Relaxed surfaces of Pt5Cu (Cmmm)

Miller indices refer to the conventional cell with roughly a = 3.9 Å, b = 11.8 Å, c = 3.9 Å. A slab's termination, or an adsorbate's site, needn't be the most stable one. Unless it was free, the lattice is the bulk crystal's, which may come from another functional.

A (131) slab (4 Cu and 20 Pt atoms), relaxed in RPBE:
24
Lattice="5.5744 0 0 1.3886 7.2552 0 0 0 21.1327" pbc="T T F"
Pt 4.204 0.727 7.133
Cu 1.399 5.601 7.122
Pt 1.411 0.781 7.193
Pt 2.82 3.208 7.187
Pt 5.57 3.195 7.177
Pt 4.216 5.577 7.163
Pt 1.4 4.029 9.42
Cu 4.191 4.027 9.414
Pt 2.791 6.385 9.381
Pt 5.58 6.44 9.431
Pt 2.795 1.63 9.497
Pt 5.582 1.665 9.491
Pt 5.573 4.815 11.642
Pt 2.786 4.85 11.636
Pt 5.575 0.04 11.702
Cu 1.39 2.453 11.719
Pt 4.181 2.451 11.713
Pt 2.79 0.095 11.752
Pt 2.761 3.272 13.945
Pt 4.17 5.699 13.939
Pt 1.366 0.903 13.97
Cu 4.182 0.879 14.01
Pt 5.586 3.285 13.956
Pt 1.377 5.753 14

A (131) slab with H added as an adsorbate (8 Cu, 1 H and 40 Pt atoms), relaxed in RPBE with the first 24 atoms held:
49
Lattice="-4.1858 7.2552 0 -6.9629 -7.2552 0 0 0 21.1327" pbc="T T F"
Pt -6.967 -4.061 5.927
Pt -4.143 -4.047 5.937
Pt -8.322 -1.678 5.913
Cu -5.564 -1.655 5.872
Pt -2.747 -1.678 5.913
Pt -6.945 0.727 5.883
Pt -1.37 0.727 5.883
Pt -9.737 0.781 5.943
Pt -4.163 0.781 5.943
Pt -5.579 3.195 5.927
Pt -2.754 3.208 5.937
Cu -4.175 5.601 5.872
Pt -9.746 -0.87 8.131
Pt -4.172 -0.87 8.131
Pt -6.955 -5.59 8.241
Cu -8.346 -3.229 8.164
Pt -5.563 -3.227 8.17
Pt -6.957 -0.815 8.181
Pt -1.383 -0.815 8.181
Pt -8.354 1.63 8.247
Pt -2.78 1.63 8.247
Pt -5.566 1.665 8.241
Cu -6.958 4.027 8.164
Pt -4.175 4.029 8.17
Pt -9.75 -2.409 10.39
Pt -6.954 -2.437 10.409
Pt -4.184 -2.408 10.41
Pt -5.578 4.809 10.394
Pt -6.96 -7.221 10.451
Pt -8.351 -4.807 10.463
Cu -5.57 -4.809 10.472
Pt -5.568 0.023 10.455
Pt -8.355 0.082 10.505
Pt -2.782 0.088 10.502
Pt -6.966 2.439 10.465
Cu -4.185 2.443 10.471
Pt -6.959 -3.996 12.708
Pt -4.185 -4.013 12.701
Pt -8.38 -1.58 12.7
Pt -2.775 -1.568 12.697
Pt -9.775 0.884 12.724
Pt -4.201 0.889 12.723
Pt -5.562 3.27 12.707
Pt -2.81 3.251 12.696
Cu -6.959 0.851 12.758
Cu -1.389 0.865 12.764
Pt -4.199 5.743 12.753
Pt -5.586 -1.555 12.852
H -5.629 -1.413 14.4

A (131) slab with H added as an adsorbate (8 Cu, 1 H and 40 Pt atoms), relaxed in RPBE with the first 24 atoms held:
49
Lattice="-4.1858 7.2552 0 -6.9629 -7.2552 0 0 0 21.1327" pbc="T T F"
Pt -6.967 -4.061 5.927
Pt -4.143 -4.047 5.937
Pt -8.322 -1.678 5.913
Cu -5.564 -1.655 5.872
Pt -2.747 -1.678 5.913
Pt -6.945 0.727 5.883
Pt -1.37 0.727 5.883
Pt -9.737 0.781 5.943
Pt -4.163 0.781 5.943
Pt -5.579 3.195 5.927
Pt -2.754 3.208 5.937
Cu -4.175 5.601 5.872
Pt -9.746 -0.87 8.131
Pt -4.172 -0.87 8.131
Pt -6.955 -5.59 8.241
Cu -8.346 -3.229 8.164
Pt -5.563 -3.227 8.17
Pt -6.957 -0.815 8.181
Pt -1.383 -0.815 8.181
Pt -8.354 1.63 8.247
Pt -2.78 1.63 8.247
Pt -5.566 1.665 8.241
Cu -6.958 4.027 8.164
Pt -4.175 4.029 8.17
Pt -9.755 -2.398 10.389
Pt -6.956 -2.428 10.4
Pt -4.182 -2.398 10.395
Pt -5.58 4.821 10.39
Pt -6.97 -7.211 10.453
Pt -8.357 -4.796 10.463
Cu -5.575 -4.798 10.472
Pt -5.565 0.043 10.47
Pt -8.36 0.095 10.501
Pt -2.797 0.108 10.511
Pt -6.967 2.454 10.464
Cu -4.19 2.454 10.483
Pt -6.962 -3.958 12.709
Pt -4.201 -3.978 12.702
Pt -8.393 -1.554 12.698
Pt -2.775 -1.554 12.689
Pt -9.789 0.913 12.724
Pt -5.572 3.315 12.713
Pt -2.817 3.276 12.698
Pt -5.621 -1.519 12.817
Cu -7.004 0.9 12.75
Pt -4.206 0.94 12.797
Cu -1.399 0.891 12.764
Pt -4.207 5.774 12.758
H -5.103 -0.231 13.821

A (131) slab with H added as an adsorbate (8 Cu, 1 H and 40 Pt atoms), relaxed in RPBE with the first 24 atoms held:
49
Lattice="-4.1858 7.2552 0 -6.9629 -7.2552 0 0 0 21.1327" pbc="T T F"
Pt -6.967 -4.061 5.927
Pt -4.143 -4.047 5.937
Pt -8.322 -1.678 5.913
Cu -5.564 -1.655 5.872
Pt -2.747 -1.678 5.913
Pt -6.945 0.727 5.883
Pt -1.37 0.727 5.883
Pt -9.737 0.781 5.943
Pt -4.163 0.781 5.943
Pt -5.579 3.195 5.927
Pt -2.754 3.208 5.937
Cu -4.175 5.601 5.872
Pt -9.746 -0.87 8.131
Pt -4.172 -0.87 8.131
Pt -6.955 -5.59 8.241
Cu -8.346 -3.229 8.164
Pt -5.563 -3.227 8.17
Pt -6.957 -0.815 8.181
Pt -1.383 -0.815 8.181
Pt -8.354 1.63 8.247
Pt -2.78 1.63 8.247
Pt -5.566 1.665 8.241
Cu -6.958 4.027 8.164
Pt -4.175 4.029 8.17
Pt -9.743 -2.389 10.401
Pt -6.961 -2.429 10.401
Pt -4.189 -2.394 10.407
Pt -5.573 4.82 10.392
Pt -6.958 -7.209 10.451
Pt -8.352 -4.796 10.461
Cu -5.568 -4.797 10.469
Pt -5.57 0.046 10.459
Pt -8.356 0.093 10.51
Pt -2.78 0.098 10.498
Pt -6.966 2.455 10.463
Cu -4.18 2.462 10.47
Pt -6.95 -3.979 12.704
Pt -4.185 -3.989 12.706
Pt -2.772 -1.547 12.698
Pt -9.785 0.917 12.722
Pt -4.18 0.92 12.72
Pt -5.553 3.297 12.709
Pt -2.8 3.278 12.701
Pt -8.383 -1.546 12.757
Pt -5.538 -1.513 12.808
Cu -6.95 0.912 12.76
Cu -1.387 0.884 12.764
Pt -4.191 5.764 12.751
H -6.937 -1.044 13.717

A (131) slab with CH3 added as an adsorbate (1 C, 8 Cu, 3 H and 40 Pt atoms), relaxed in RPBE with the first 24 atoms held:
52
Lattice="-4.1858 7.2552 0 -6.9629 -7.2552 0 0 0 21.1327" pbc="T T F"
Pt -6.967 -4.061 5.927
Pt -4.143 -4.047 5.937
Pt -8.322 -1.678 5.913
Cu -5.564 -1.655 5.872
Pt -2.747 -1.678 5.913
Pt -6.945 0.727 5.883
Pt -1.37 0.727 5.883
Pt -9.737 0.781 5.943
Pt -4.163 0.781 5.943
Pt -5.579 3.195 5.927
Pt -2.754 3.208 5.937
Cu -4.175 5.601 5.872
Pt -9.746 -0.87 8.131
Pt -4.172 -0.87 8.131
Pt -6.955 -5.59 8.241
Cu -8.346 -3.229 8.164
Pt -5.563 -3.227 8.17
Pt -6.957 -0.815 8.181
Pt -1.383 -0.815 8.181
Pt -8.354 1.63 8.247
Pt -2.78 1.63 8.247
Pt -5.566 1.665 8.241
Cu -6.958 4.027 8.164
Pt -4.175 4.029 8.17
Pt -6.961 -7.22 10.449
Pt -9.75 -2.41 10.387
Pt -6.95 -2.432 10.419
Pt -4.187 -2.405 10.418
Pt -5.578 4.809 10.391
Pt -8.352 -4.805 10.459
Cu -5.571 -4.808 10.468
Pt -5.57 0.015 10.47
Pt -8.355 0.082 10.499
Pt -2.784 0.088 10.497
Pt -6.965 2.44 10.46
Cu -4.187 2.444 10.467
Pt -6.958 -3.993 12.701
Pt -4.189 -4.008 12.691
Pt -8.38 -1.577 12.695
Pt -2.777 -1.564 12.689
Pt -9.777 0.887 12.72
Cu -6.968 0.859 12.738
Pt -4.208 0.89 12.716
Pt -5.564 3.272 12.702
Pt -2.812 3.252 12.692
Cu -1.391 0.868 12.756
Pt -4.2 5.746 12.75
Pt -5.59 -1.548 12.965
C -5.614 -1.48 15.046
H -6.45 -2.092 15.404
H -4.662 -1.883 15.41
H -5.736 -0.439 15.367
